Relaxed crystal structures

LaRh3B2 (P6/mmm), relaxed in r2SCAN:
{"group": "P6/mmm", "cell": {"a": 5.489, "c": 3.136}, "sites": [["La", "1a", 0, 0, 0], ["B", "2c", "1/3", "2/3", 0], ["Rh", "3g", 0.5, 0, 0.5]]}

LaIr3B2 (P6/mmm), relaxed in r2SCAN:
{"group": "P6/mmm", "cell": {"a": 5.567, "c": 3.104}, "sites": [["La", "1a", 0, 0, 0], ["B", "2c", "1/3", "2/3", 0], ["Ir", "3g", 0.5, 0, 0.5]]}

CaIr3B2 (P6/mmm), relaxed in r2SCAN:
{"group": "P6/mmm", "cell": {"a": 5.607, "c": 2.922}, "sites": [["Ca", "1a", 0, 0, 0], ["B", "2c", "1/3", "2/3", 0], ["Ir", "3g", 0.5, 0, 0.5]]}

YIr3B2 (P6/mmm), relaxed in r2SCAN:
{"group": "P6/mmm", "cell": {"a": 5.447, "c": 3.121}, "sites": [["Y", "1a", 0, 0, 0], ["B", "2c", "1/3", "2/3", 0], ["Ir", "3g", 0.5, 0, 0.5]]}

Na2Ir3Pt3B4 (P6/mmm), relaxed in r2SCAN:
{"group": "P6/mmm", "cell": {"a": 5.721, "c": 5.659}, "sites": [["Na", "2e", 0, 0, 0.2429], ["B", "4h", "1/3", "2/3", 0.2413], ["Ir", "3f", 0.5, 0, 0], ["Pt", "3g", 0.5, 0, 0.5]]}

Ca2Ir3Pt3B4 (P6/mmm), relaxed in r2SCAN:
{"group": "P6/mmm", "cell": {"a": 5.465, "c": 6.343}, "sites": [["Ca", "2e", 0, 0, 0.2425], ["B", "4h", "1/3", "2/3", 0.2418], ["Ir", "3f", 0.5, 0, 0], ["Pt", "3g", 0.5, 0, 0.5]]}

LaRu3B2 (P6/mmm), relaxed in r2SCAN:
{"group": "P6/mmm", "cell": {"a": 5.582, "c": 3.018}, "sites": [["La", "1a", 0, 0, 0], ["B", "2c", "1/3", "2/3", 0], ["Ru", "3g", 0.5, 0, 0.5]]}

Mg3B4 (P6/mmm), relaxed in r2SCAN:
{"group": "P6/mmm", "cell": {"a": 3.108, "c": 9.671}, "sites": [["Mg", "1a", 0, 0, 0], ["Mg", "2e", 0, 0, 0.347], ["B", "4h", "1/3", "2/3", 0.1793]]}

Sr2Ir3Pt3B4 (P6/mmm), relaxed in r2SCAN:
{"group": "P6/mmm", "cell": {"a": 5.547, "c": 6.373}, "sites": [["Sr", "2e", 0, 0, 0.2457], ["B", "4h", "1/3", "2/3", 0.2407], ["Ir", "3f", 0.5, 0, 0], ["Pt", "3g", 0.5, 0, 0.5]]}

La2Rh3Ir3B4 (P6/mmm), relaxed in r2SCAN:
{"group": "P6/mmm", "cell": {"a": 5.524, "c": 6.259}, "sites": [["La", "2e", 0, 0, 0.2508], ["B", "4h", "1/3", "2/3", 0.247], ["Ir", "3f", 0.5, 0, 0], ["Rh", "3g", 0.5, 0, 0.5]]}
